Relaxed surfaces of BiScO2 (P63/mmc)

Miller indices refer to the conventional cell with roughly a = 3.3 Å, c = 13.9 Å. A slab's termination, or an adsorbate's site, needn't be the most stable one. Unless it was free, the lattice is the bulk crystal's, which may come from another functional.

A (0001) slab (2 Bi, 4 O and 2 Sc atoms), relaxed in r2SCAN with the first 3 atoms held:
8
Lattice="3.2889 0 0 -1.6445 2.8483 0 0 0 26.1139" pbc="T T F"
Bi 0 1.899 11.862
O 0 1.899 14.252
Sc 0 0 15.263
O 1.644 0.949 7.722
Sc 0 0 8.424
O 0 1.899 9.74
O 1.644 0.949 16.306
Bi 1.644 0.949 18.613

A (10-10) slab (8 Bi, 16 O and 8 Sc atoms), relaxed in r2SCAN:
32
Lattice="3.2889 0 0 0 13.6045 0 0 0 25.3437" pbc="T T F"
Bi 0 10.203 7.369
O 0 7.864 7.728
O 0 12.543 7.728
Sc 1.644 6.991 8.561
Sc 1.644 13.416 8.561
Bi 0 3.401 9.198
O 0 1.011 9.407
O 0 5.791 9.407
Bi 1.644 10.203 10.242
O 1.644 7.838 10.391
O 1.644 12.569 10.391
Sc 0 0.05 11.281
Sc 0 6.753 11.281
Bi 1.644 3.401 12.079
O 1.644 1.024 12.2
O 1.644 5.778 12.2
O 0 7.827 13.143
O 0 12.58 13.143
Bi 0 10.203 13.265
Sc 1.644 6.852 14.063
Sc 1.644 13.555 14.063
O 0 1.036 14.952
O 0 5.767 14.952
Bi 0 3.401 15.102
O 1.644 7.813 15.937
O 1.644 12.594 15.937
Bi 1.644 10.203 16.146
Sc 0 0.189 16.783
Sc 0 6.614 16.783
O 1.644 1.062 17.615
O 1.644 5.74 17.615
Bi 1.644 3.401 17.975

A (31-42) slab (28 Bi, 56 O and 28 Sc atoms), relaxed in r2SCAN:
112
Lattice="11.8583 0 0 -5.4731 13.6959 0 0 0 26.3804" pbc="T T F"
O 0.484 12.634 7.637
Bi 1.028 3.311 7.729
Bi -2.687 9.848 7.808
O -2.698 7.366 7.887
Sc -1.097 6.31 8.429
O -2.691 12.058 8.471
Sc 2.095 13.288 8.466
O 0.666 5.229 8.622
Bi 6.014 9.736 8.63
O 5.984 7.368 8.709
O 9.423 0.484 8.799
Bi 9.817 2.655 8.766
Sc -0.902 12.943 8.969
Sc 7.755 6.476 9.071
O 6.042 11.965 9.276
O 9.517 5.202 9.441
O 2.806 7.316 9.524
Bi 2.661 9.533 9.483
O 6.335 0.441 9.792
Bi 6.343 2.839 9.773
Sc 4.609 6.385 9.839
Sc -4.059 12.838 9.763
O 2.694 12.018 9.894
O 6.39 5.154 10.129
O -0.483 7.173 10.101
Bi -0.523 9.565 10.131
Bi 3.068 2.673 10.225
O 3.174 0.308 10.287
Sc 4.623 12.954 10.345
Sc 1.427 6.077 10.414
O -0.455 11.875 10.659
O 3.216 5.029 10.822
O 8.219 7.137 10.927
Bi -3.639 9.479 11.03
O 0.021 0.235 11.07
Bi -0.037 2.572 11.254
Sc -1.808 5.964 11.341
O -3.622 11.812 11.443
Sc 1.385 12.846 11.356
O -0.002 4.958 11.682
O 5.03 7.037 11.687
Bi 4.998 9.467 11.79
O 8.669 0.128 11.92
Bi 8.625 2.437 12.047
Sc 6.851 5.913 12.05
Sc -1.809 12.845 12.019
O 5.019 11.749 12.16
O 8.655 4.858 12.437
O 1.833 6.898 12.389
Bi 1.848 9.244 12.623
O 5.469 0.029 12.694
Bi 5.438 2.413 12.82
Sc 3.624 5.822 12.809
Sc -5.042 12.726 12.811
O 1.841 11.617 12.989
O 5.467 4.762 13.167
O -1.363 6.838 13.214
O -3.209 13.679 13.391
Sc 0.481 5.778 13.572
Bi -1.333 9.187 13.561
Sc 3.674 12.57 13.569
O -1.365 11.571 13.686
Bi 2.257 2.356 13.758
O 7.308 6.742 13.944
O 2.272 4.702 13.992
O 5.471 13.546 14.22
Sc 9.113 5.687 14.331
Bi 7.338 9.163 14.333
Sc 0.441 12.451 14.361
O -4.564 11.472 14.46
Bi 10.965 2.133 14.59
O -0.925 4.563 14.694
O 4.106 6.642 14.698
O 2.254 13.483 14.937
Sc 5.913 5.636 15.04
Sc -2.753 12.45 15.024
Bi 4.142 9.028 15.126
O 4.084 11.365 15.311
Bi 7.744 2.121 15.35
O 7.744 4.463 15.453
O 0.889 6.571 15.559
O -0.913 13.421 15.722
Sc 2.677 5.523 15.967
Sc 5.867 12.342 16.036
O 0.931 11.292 16.094
Bi 4.627 2.035 16.249
Bi 1.037 8.927 16.155
O 4.588 4.427 16.279
O -2.286 6.445 16.251
Sc -0.505 5.215 16.541
O -4.062 13.278 16.487
Bi -2.239 8.761 16.607
O -2.23 11.159 16.589
Sc 2.69 12.458 16.618
Bi 1.444 2.067 16.898
O 1.299 4.284 16.857
O 6.446 6.398 16.939
O 4.448 13.331 17.104
Sc 8.208 5.124 17.31
Sc -0.467 12.353 17.412
Bi 6.146 8.945 17.615
O 6.54 11.116 17.581
O 9.979 4.232 17.672
Bi 9.949 1.864 17.751
O 3.439 6.371 17.759
Sc -3.464 12.008 17.915
O 1.322 13.238 17.909
Sc 5.202 5.29 17.951
O 6.802 4.233 18.493
Bi 6.792 1.752 18.573
Bi 3.077 8.289 18.651
O -1.852 12.662 18.743

A (21-30) slab (20 Bi, 40 O and 20 Sc atoms), relaxed in r2SCAN:
80
Lattice="8.7016 0 0 0 13.6045 0 0 0 25.3066" pbc="T T F"
Bi 0.596 10.203 7.363
O 0.694 7.806 7.661
O 0.694 12.601 7.661
Bi 4.215 3.401 8.004
Sc 2.383 0.019 8.149
Sc 2.383 6.783 8.149
O 4.096 1.053 8.312
O 4.096 5.749 8.312
Bi 6.174 10.203 8.413
O 6.307 7.908 8.767
O 6.307 12.498 8.767
Sc 8.087 7.038 9.047
Sc 8.087 13.369 9.047
Bi 1.168 3.401 9.121
O 1.194 1.035 9.371
O 1.194 5.767 9.371
Bi 3.066 10.203 9.418
O 3.07 7.836 9.678
O 3.07 12.57 9.678
Sc 5.02 0.035 9.867
Sc 5.02 6.767 9.867
Bi 6.781 3.401 10.091
O 6.865 1.016 10.301
O 6.865 5.786 10.301
Bi 0.069 10.203 10.591
O 0.032 7.859 10.769
O 0.032 12.548 10.769
Sc 1.899 0.025 11.14
Sc 1.899 6.777 11.14
Bi 3.783 3.401 11.223
O 3.734 1.028 11.411
O 3.734 5.774 11.411
Bi 5.624 10.203 11.598
O 5.598 7.812 11.756
O 5.598 12.595 11.756
Sc 7.409 0.014 12.152
Sc 7.409 6.788 12.152
Bi 0.537 3.401 12.326
O 0.604 1.022 12.465
O 0.604 5.781 12.465
O 2.503 7.824 12.842
O 2.503 12.583 12.842
Bi 2.57 10.203 12.981
Sc 4.401 6.817 13.154
Sc 4.401 13.59 13.154
O 6.211 1.009 13.551
O 6.211 5.793 13.551
Bi 6.185 3.401 13.709
O 8.075 7.83 13.895
O 8.075 12.576 13.895
Bi 8.026 10.203 14.084
Sc 1.209 6.828 14.167
Sc 1.209 13.579 14.167
O 3.075 1.056 14.537
O 3.075 5.746 14.537
Bi 3.039 3.401 14.716
O 4.944 7.818 15.005
O 4.944 12.588 15.005
Bi 5.028 10.203 15.215
Sc 6.789 6.838 15.44
Sc 6.789 13.569 15.44
O 0.037 1.034 15.629
O 0.037 5.768 15.629
Bi 0.042 3.401 15.888
O 1.913 7.837 15.935
O 1.913 12.569 15.935
Bi 1.94 10.203 16.186
Sc 3.722 0.236 16.26
Sc 3.722 6.567 16.26
O 5.502 1.106 16.539
O 5.502 5.696 16.539
Bi 5.636 3.401 16.893
O 7.714 7.856 16.995
O 7.714 12.551 16.995
Sc 0.725 6.821 17.157
Sc 0.725 13.586 17.157
Bi 7.594 10.203 17.303
O 2.413 1.004 17.646
O 2.413 5.799 17.646
Bi 2.511 3.401 17.944

A (20-21) slab (16 Bi, 32 O and 16 Sc atoms), relaxed in r2SCAN with the first 27 atoms held:
64
Lattice="3.2889 0 0 1.6445 27.3576 0 0 0 27.4115" pbc="T T F"
O 1.644 0.313 11.463
Bi 1.644 2.691 11.712
O 1.644 20.807 11.699
Sc 3.289 12.937 11.83
Bi 1.644 23.184 11.948
O 1.644 5.068 11.961
O 1.644 25.562 12.197
Sc 3.289 19.703 12.538
O 1.644 13.844 12.88
O 3.289 6.98 13.116
Bi 1.644 16.221 13.128
Sc 3.289 26.468 13.246
Bi 3.289 9.357 13.364
O 1.644 18.599 13.377
O 3.289 11.735 13.613
Sc 1.644 5.876 13.955
O 3.289 0.017 14.296
Bi 3.289 2.394 14.545
O 3.289 20.51 14.532
Sc 1.644 12.641 14.663
O 3.289 4.772 14.794
Bi 3.289 22.888 14.781
O 3.289 25.265 15.03
Sc 1.644 19.406 15.371
O 3.289 13.547 15.712
O 1.644 6.683 15.948
Bi 3.289 15.925 15.961
Bi 3.289 9.902 7.576
O 3.289 7.496 7.718
Bi 3.289 3.353 8.215
O 3.289 12.158 8.202
Sc 1.644 6.539 8.402
Sc 1.644 12.978 9.12
O 3.289 21.091 9.099
Bi 3.289 23.494 9.069
O 3.289 5.271 9.261
O 3.289 25.776 9.583
Sc 1.644 20.133 9.813
O 3.289 14.078 10.06
Bi 3.289 16.528 10.182
O 1.644 7.254 10.32
Bi 1.644 9.586 10.384
Sc 1.644 26.613 10.483
O 3.289 18.856 10.582
O 1.644 11.955 10.855
Sc 3.289 6.115 11.175
O 3.289 18.239 16.101
Sc 1.644 26.199 16.086
Bi 1.644 9.045 16.302
O 1.644 11.415 16.39
Sc 3.289 5.445 16.688
O 3.289 27.164 17.019
O 1.644 20.139 17.306
Sc 3.289 12.488 17.408
Bi 1.644 2.198 17.548
O 1.644 4.51 17.454
Bi 1.644 22.715 17.685
O 1.644 24.904 17.717
Sc 3.289 18.917 18.02
O 1.644 13.269 18.318
O 1.644 17.917 18.748
Bi 1.644 15.593 18.848
Sc 3.289 26.172 18.861
O 1.644 26.755 19.679

A (21-32) slab (20 Bi, 40 O and 20 Sc atoms), relaxed in r2SCAN:
80
Lattice="8.7016 0 0 -2.4862 13.7738 0 0 0 25.4946" pbc="T T F"
Bi 1.013 3.053 7.582
O 0.629 12.448 7.622
O 6.285 7.16 7.945
Bi 6.232 9.646 8.034
O 1.041 5.06 8.299
Sc -0.771 6.1 8.292
Sc 2.309 13.106 8.302
O 6.638 0.273 8.539
Bi 6.717 2.477 8.638
O 6.284 11.801 8.774
O 3.196 7.153 9.082
Bi 3.084 9.382 9.075
Sc -0.607 12.698 9.106
Sc 5.009 6.238 9.238
O 6.78 4.95 9.375
O 3.057 11.822 9.646
O 3.686 0.148 9.756
Bi 3.67 2.545 9.792
O -0.022 6.917 9.936
Sc 4.987 12.782 9.989
Sc 1.913 5.88 10.061
Bi -0.027 9.315 10.099
O 3.755 4.839 10.287
O -1.859 13.746 10.571
O 0.019 11.599 10.709
Bi 0.663 2.283 10.764
O 5.622 6.827 11.056
Sc 7.482 5.673 11.247
Bi 5.648 9.235 11.194
Sc 1.881 12.612 11.244
O 0.635 4.643 11.349
O 5.594 11.503 11.696
O 3.736 13.564 11.693
Bi 6.157 2.111 11.85
O 2.484 6.597 12.024
Sc -1.265 12.436 12.238
Sc 4.333 5.551 12.264
Bi 2.515 8.963 12.276
O 6.188 4.493 12.399
O 2.519 11.309 12.75
O 0.589 13.378 12.745
O -0.594 6.42 13.096
Bi 3.079 1.95 13.219
Sc 1.261 5.362 13.23
Sc 4.372 12.251 13.256
O 3.11 4.316 13.471
Bi -0.563 8.802 13.645
O -0.628 11.123 13.801
O 6.216 13.183 13.798
O 4.959 6.27 14.146
Sc 6.814 5.24 14.247
Bi -0.054 1.678 14.301
Sc 1.226 12.075 14.25
O -0.028 4.086 14.438
Bi 4.93 8.63 14.731
O 3.089 13.087 14.785
O 4.967 10.941 14.923
O 1.838 6.074 15.208
Bi 5.621 1.598 15.396
Sc 3.681 5.033 15.433
Sc -1.88 11.905 15.505
O 5.616 3.996 15.559
Bi 1.924 8.368 15.703
O 1.908 10.765 15.739
O 0.051 12.865 15.849
O 7.516 5.963 16.12
Sc 0.585 4.675 16.257
Bi 2.51 1.531 16.42
O 2.398 3.76 16.412
Sc 3.715 11.989 16.388
O 5.526 12.886 16.721
Bi -1.123 8.436 16.857
O -1.044 10.64 16.956
Sc 6.364 4.813 17.203
O 4.553 5.853 17.195
Sc 0.799 11.581 17.193
Bi 8.064 1.267 17.46
O 8.01 3.753 17.55
Bi 4.581 7.86 17.913
O 2.478 12.239 17.872

A (31-43) slab (28 Bi, 56 O and 28 Sc atoms), relaxed in r2SCAN with the first 45 atoms held:
112
Lattice="11.8583 0 0 -2.2804 13.8094 0 0 0 26.444" pbc="T T F"
O 0 4.531 11.212
O 6.385 13.494 11.169
O 5.017 6.567 11.299
O 8.21 11.413 11.341
Sc 1.368 12.454 11.255
Bi 8.666 2.04 11.58
Sc 6.841 5.481 11.644
Bi 5.017 8.922 11.709
O 3.193 13.359 11.948
O 8.666 4.395 11.99
Sc -1.824 12.318 12.033
O 1.824 6.432 12.077
O 5.017 11.277 12.119
Bi 5.473 1.905 12.358
Sc 3.649 5.346 12.423
Bi 1.824 8.787 12.487
O 0 13.223 12.726
O 5.473 4.26 12.768
Sc 6.841 12.183 12.812
O 10.49 6.296 12.855
O 1.824 11.142 12.898
Bi 2.28 1.769 13.136
Sc 0.456 5.21 13.201
Bi -1.368 8.651 13.266
O 2.28 4.124 13.546
O 8.666 13.088 13.504
O 7.297 6.16 13.634
Sc 3.649 12.047 13.59
O -1.368 11.006 13.676
Bi 10.946 1.633 13.914
Sc 9.122 5.074 13.979
Bi 7.297 8.516 14.044
O 10.946 3.989 14.325
O 5.473 12.952 14.282
O 4.105 6.025 14.412
Sc 0.456 11.911 14.368
O 7.297 10.871 14.454
Bi 7.754 1.498 14.693
Sc 5.929 4.939 14.757
Bi 4.105 8.38 14.822
O 7.754 3.853 15.103
Sc 9.122 11.776 15.146
O 2.28 12.817 15.061
O 0.912 5.889 15.19
O 4.105 10.735 15.232
O 0.487 12.305 7.63
Bi 9.522 2.854 8.207
O 5.932 6.949 8.307
O 9.115 11.986 8.427
Sc 2.091 12.951 8.425
Bi 5.862 9.513 8.537
Sc 7.568 5.934 8.796
O 6.204 0.073 8.897
Sc -0.965 12.585 8.945
O 9.325 4.828 8.982
Bi 6.45 2.231 9.082
O 2.755 6.96 9.166
O 5.978 11.617 9.25
Bi 2.682 9.211 9.26
Sc 4.547 6.008 9.433
Sc 7.796 12.528 9.708
O 6.334 4.756 9.757
O 2.69 11.624 9.819
O 0.882 13.8 9.785
Bi 3.138 2.337 10.039
O -0.394 6.849 9.979
Bi -0.543 9.088 10.12
Sc 1.366 5.851 10.23
Sc 4.604 12.584 10.416
O 9.577 13.666 10.441
Bi -0.059 2.119 10.535
O 3.176 4.662 10.463
O 8.164 6.726 10.522
O -0.472 11.483 10.63
Bi 8.194 9.132 10.697
Sc 10.09 5.594 10.85
Sc 2.697 4.894 15.463
Bi 4.561 1.324 15.665
O 4.579 3.642 15.773
O -0.9 12.722 15.82
O 0.969 10.61 15.921
O 9.542 5.78 15.951
Sc 5.892 11.65 15.998
Bi 1.019 8.374 16.066
Sc -0.472 4.66 16.327
Bi 1.396 1.151 16.468
O 1.397 3.577 16.601
Sc 2.718 11.693 16.647
O 7.787 12.592 16.564
O 6.373 5.606 16.683
Bi 9.646 7.914 16.711
O 9.618 10.445 16.666
Bi 10.028 1.239 17.048
Sc 8.123 4.409 16.982
O 9.924 3.437 17.162
Bi 6.408 8.112 17.166
O 4.467 12.576 17.178
O 3.279 5.483 17.362
O 6.615 10.3 17.424
Sc -0.465 11.503 17.522
Sc 4.996 4.261 17.659
O 1.333 12.46 17.93
Bi 6.763 0.934 17.973
O 6.775 3.307 18.006
Sc 8.38 11.294 17.968
O 0.163 5.306 18.245
Sc 2.021 4.389 18.319
Bi 3.587 0.795 18.751
O 3.593 3.233 18.782
O -1.87 12.023 18.756
Bi 0.995 8.906 19.052
Bi -0.987 6.739 19.347

A (10-14) slab (10 Bi, 20 O and 10 Sc atoms), relaxed in r2SCAN:
40
Lattice="3.2889 0 0 0 17.745 0 0 0 26.3881" pbc="T T F"
O 0 8.599 7.789
Bi 1.644 5.074 8.005
Sc 1.644 8.497 8.801
O 0 1.031 8.96
O 0 16.141 9.064
Sc 1.644 17.42 9.106
Bi 1.644 12.723 9.367
O 1.644 6.506 9.629
Bi 0 2.939 10.059
O 0 8.726 10.444
O 1.644 14.138 11.042
Sc 0 15.6 11.014
Sc 0 6.75 11.095
O 1.644 16.949 11.091
Bi 0 10.652 11.577
O 0 4.792 11.826
O 1.644 6.936 12.402
Bi 1.644 1.12 12.523
O 0 15.164 13.095
Sc 1.644 4.944 13.194
Sc 1.644 13.816 13.194
O 0 12.469 13.293
Bi 1.644 8.767 13.865
O 1.644 2.952 13.986
O 0 5.096 14.562
Bi 0 16.981 14.811
Sc 0 3.138 15.293
O 1.644 10.684 15.297
O 1.644 13.495 15.346
Sc 0 12.033 15.374
O 0 1.162 15.944
Bi 0 6.949 16.329
O 1.644 3.382 16.759
Bi 1.644 14.91 17.022
Sc 1.644 10.212 17.282
O 0 11.492 17.324
O 0 8.857 17.428
Sc 1.644 1.391 17.587
Bi 1.644 4.814 18.383
O 0 1.289 18.599

A (10-15) slab (24 Bi, 48 O and 24 Sc atoms), relaxed in r2SCAN:
96
Lattice="6.5778 0 0 1.6445 19.6951 0 0 0 26.7047" pbc="T T F"
Bi 6.046 3.217 7.938
Sc 8.054 19.591 8.015
Bi 3.23 14.4 8.13
O 1.534 17.656 8.12
Bi 6.33 14.209 8.202
O 4.814 17.032 8.296
Bi 3.167 4.118 8.484
O 1.726 7.456 8.593
O 5.007 7.456 8.575
Sc 6.659 8.71 8.726
O 1.758 10.103 8.685
O 5.036 10.089 8.714
Sc 3.372 8.695 8.767
O 3.062 19.659 9.114
O 6.557 19.551 9.236
Sc 6.399 17.498 9.373
Sc 3.271 17.586 9.377
Bi 1.911 11.937 9.86
Bi 5.12 11.839 10.022
O 3.195 15.398 9.998
O 6.526 15.358 9.984
Bi 1.708 1.937 10.345
O 3.345 5.294 10.317
Bi 4.925 1.793 10.432
O 6.648 5.418 10.505
Sc 1.653 6.694 10.493
Sc 5.045 6.659 10.454
O 3.351 8.092 10.708
O 6.632 8.142 10.674
O 1.557 17.494 10.907
O 4.835 17.543 10.928
Sc 1.602 15.495 11.429
Sc 4.886 15.49 11.442
O 1.643 13.475 11.981
O 4.923 13.484 11.972
O 1.666 3.353 12.241
Bi 6.511 9.851 12.242
O 4.953 3.362 12.285
Bi 3.194 9.789 12.255
Sc 6.613 4.742 12.418
Bi 8.036 19.25 12.36
Sc 3.31 4.716 12.474
Bi 4.745 19.274 12.45
O 1.736 6.108 12.58
O 4.94 6.101 12.554
O 3.269 15.572 12.762
O 6.541 15.58 12.751
Sc 3.277 13.507 13.352
Sc 6.59 13.526 13.353
O 6.598 11.461 13.943
O 3.326 11.453 13.954
O 6.487 1.23 14.125
O 3.283 1.237 14.151
Sc 4.912 2.622 14.231
Sc 1.609 2.596 14.286
Bi 1.831 7.783 14.344
Bi 5.121 7.759 14.254
O 3.269 3.976 14.42
Bi 6.673 17.244 14.45
O 6.556 3.985 14.463
Bi 3.355 17.182 14.463
O 4.943 13.549 14.732
O 1.645 13.558 14.724
Sc 1.687 11.538 15.275
Sc 4.98 11.543 15.263
O 1.732 9.539 15.798
O 5.032 9.49 15.777
O 3.234 18.891 16.031
O 6.516 18.941 15.996
Sc 6.569 0.643 16.211
O 1.574 1.92 16.2
Sc 3.177 0.679 16.251
Bi 3.297 5.544 16.273
O 4.877 2.044 16.388
Bi 6.515 5.401 16.36
O 6.671 11.635 16.707
O 3.341 11.674 16.721
Bi 4.747 15.194 16.682
Bi 1.377 15.096 16.845
Sc 6.595 9.447 17.327
Sc 3.467 9.535 17.332
O 3.31 7.482 17.469
O 6.805 7.374 17.591
Sc 6.495 18.338 17.938
O 1.531 16.93 18.02
O 4.83 16.944 17.991
Sc 3.208 18.323 17.979
O 4.86 19.577 18.13
O 8.141 19.576 18.112
Bi 5.056 3.22 18.221
O 5.052 10.001 18.408
Bi 3.537 12.824 18.503
O 1.755 9.377 18.585
Bi 6.636 12.633 18.575
Sc 1.813 7.442 18.689
Bi 2.176 4.121 18.767

A (21-31) slab (20 Bi, 40 O and 20 Sc atoms), relaxed in r2SCAN with the first 32 atoms held:
80
Lattice="8.7016 0 0 3.1077 13.647 0 0 0 25.8108" pbc="T T F"
O 3.729 0.554 10.848
Sc 1.865 6.356 10.948
Bi 8.702 9.775 10.858
Bi 3.729 2.938 11.037
O 8.702 12.158 11.047
O 3.729 5.321 11.226
Sc 10.566 13.137 11.484
O 5.594 7.307 11.743
O 0.622 0.47 11.922
Bi 5.594 9.69 11.931
Sc 7.459 6.272 12.021
Bi 9.323 2.853 12.11
O 5.594 12.073 12.12
O 9.323 5.236 12.299
Sc 7.459 13.053 12.557
O 2.486 7.222 12.816
O 6.215 0.385 12.995
Bi 2.486 9.605 13.005
Sc 4.351 6.187 13.094
Bi 6.215 2.768 13.183
O 11.188 11.989 13.193
O 6.215 5.151 13.372
Sc 4.351 12.968 13.631
O 8.08 7.137 13.889
O 3.108 0.3 14.068
Bi 8.08 9.52 14.078
Sc 9.945 6.102 14.167
Bi 3.108 2.683 14.257
O 8.08 11.904 14.266
O 3.108 5.066 14.445
Sc 9.945 12.883 14.704
O 4.972 7.052 14.962
Bi 4.078 3.468 7.487
Bi 9.294 10.068 7.545
O 9.395 7.618 7.617
Sc 2.331 6.525 8
O 9.374 12.41 7.981
O 4.132 5.496 8.159
Sc 11.063 13.382 8.542
Bi 6.164 9.968 8.645
O 1.021 0.702 8.769
Bi 1.178 2.93 8.762
O 6.29 7.634 8.761
Sc 8.076 6.763 8.93
O 6.294 12.237 9.118
O 9.872 5.487 9.176
Sc 8.059 13.114 9.415
Bi 3.051 9.869 9.547
O 3.062 7.484 9.588
O 6.78 0.655 9.835
Bi 6.717 3.125 9.77
Sc 5.019 6.46 9.836
O 3.047 12.213 9.991
O 6.864 5.417 10.119
Sc 5.011 13.232 10.355
O 8.715 7.45 10.736
O 8.701 0.261 15.11
Sc 6.809 6.075 15.317
Bi 5.066 9.461 15.391
O 4.982 11.802 15.39
Bi 8.775 2.586 15.526
O 8.762 4.968 15.488
O 1.907 7.012 15.935
Sc 6.837 12.785 15.869
O 5.66 0.149 16.186
Sc 3.732 5.775 16.211
O 10.606 11.683 16.239
Bi 10.614 9.375 16.285
O 5.517 4.855 16.39
Bi 5.575 2.636 16.481
Sc 3.75 12.94 16.802
O 2.439 0.233 17.044
O 7.714 6.965 16.957
Sc 9.422 5.918 17.102
O 7.708 11.587 17.339
Bi 7.579 9.303 17.43
O 2.434 4.926 17.524
Bi 2.501 2.434 17.599
Sc 9.477 12.612 17.632
O 11.187 13.295 18.239

A (11-20) slab (14 Bi, 28 O and 14 Sc atoms), relaxed in r2SCAN:
56
Lattice="5.6965 0 0 0 13.6045 0 0 0 24.7667" pbc="T T F"
Bi 1.824 3.401 7.388
Bi 3.873 10.203 7.388
O 1.717 1.046 7.659
O 1.717 5.756 7.659
O 3.98 7.848 7.659
O 3.98 12.558 7.659
Sc 0 0 7.783
Sc 0 6.802 7.783
Bi 4.707 3.401 8.906
Bi 0.99 10.203 8.906
Sc 2.848 0 9.044
Sc 2.848 6.802 9.044
O 4.745 1.046 9.176
O 4.745 5.756 9.176
O 0.952 7.848 9.176
O 0.952 12.558 9.176
Bi 1.855 3.401 10.632
Bi 3.842 10.203 10.632
Sc 0 0 10.818
O 1.885 1.016 10.765
O 1.885 5.786 10.765
Sc 0 6.802 10.818
O 3.812 7.818 10.765
O 3.812 12.589 10.765
Sc 2.848 0 12.383
O 4.748 1.03 12.383
Bi 4.735 3.401 12.383
O 4.748 5.773 12.383
Sc 2.848 6.802 12.383
O 0.948 7.832 12.383
Bi 0.961 10.203 12.383
O 0.948 12.575 12.383
Sc 0 0 13.949
Sc 0 6.802 13.949
O 1.885 1.016 14.001
O 1.885 5.786 14.001
O 3.812 7.818 14.001
O 3.812 12.589 14.001
Bi 1.855 3.401 14.135
Bi 3.842 10.203 14.135
O 4.745 1.046 15.591
O 4.745 5.756 15.591
O 0.952 7.848 15.591
O 0.952 12.558 15.591
Sc 2.848 0 15.723
Sc 2.848 6.802 15.723
Bi 4.707 3.401 15.861
Bi 0.99 10.203 15.861
Sc 0 0 16.984
Sc 0 6.802 16.984
O 1.717 1.046 17.108
O 1.717 5.756 17.108
O 3.98 7.848 17.108
O 3.98 12.558 17.108
Bi 1.824 3.401 17.378
Bi 3.873 10.203 17.378

A (11-28) slab (18 Bi, 36 O and 18 Sc atoms), relaxed in r2SCAN:
72
Lattice="5.6965 0 0 0 18.9249 0 0 0 25.7621" pbc="T T F"
O 1.783 4.071 7.687
O 3.913 13.533 7.687
Bi 1.866 0.582 8.137
Bi 3.831 10.044 8.137
Sc 0.053 4.563 8.363
Sc 5.644 14.026 8.363
O 4.736 2.954 8.783
O 0.961 12.416 8.783
O 4.052 5.604 8.974
O 1.645 15.066 8.974
Bi 0.98 8.881 9.103
Bi 4.717 18.343 9.103
Sc 2.881 3.838 9.262
Sc 2.815 13.301 9.262
O 1.886 1.844 9.845
O 3.81 11.306 9.845
O 0.949 4.416 10.202
Bi 3.853 7.399 10.221
O 4.748 13.878 10.202
Bi 1.843 16.862 10.221
Sc 5.622 2.597 10.591
Sc 0.075 12.06 10.591
O 4.727 0.625 10.918
O 0.97 10.087 10.918
O 3.791 3.263 11.34
O 1.905 12.725 11.34
Bi 0.936 6.189 11.713
Bi 4.761 15.652 11.713
Sc 2.804 1.464 11.778
Sc 2.893 10.927 11.778
O 3.827 9.074 12.217
O 1.869 18.537 12.217
O 0.918 2.161 12.419
O 4.779 11.623 12.419
Sc 0 0.317 12.881
Bi 3.791 5.049 12.881
Sc 0 9.78 12.881
Bi 1.906 14.511 12.881
O 0.918 7.937 13.343
O 4.779 17.399 13.343
O 3.827 1.023 13.545
O 1.869 10.485 13.545
Bi 0.936 3.908 14.049
Sc 2.804 8.633 13.985
Bi 4.761 13.37 14.049
Sc 2.893 18.095 13.985
O 3.791 6.834 14.423
O 1.905 16.297 14.423
O 0.97 0.01 14.844
O 4.727 9.472 14.844
Sc 5.622 7.5 15.171
Sc 0.075 16.962 15.171
Bi 3.853 2.698 15.541
Bi 1.843 12.16 15.541
O 0.949 5.682 15.56
O 4.748 15.144 15.56
O 1.886 8.253 15.917
O 3.81 17.716 15.917
Sc 2.881 6.259 16.5
Sc 2.815 15.721 16.5
Bi 0.98 1.216 16.659
Bi 4.717 10.679 16.659
O 4.052 4.494 16.789
O 1.645 13.956 16.789
O 4.736 7.143 16.979
O 0.961 16.606 16.979
Sc 0.053 5.534 17.399
Sc 5.644 14.996 17.399
Bi 3.831 0.053 17.625
Bi 1.866 9.515 17.625
O 1.783 6.027 18.075
O 3.913 15.489 18.075
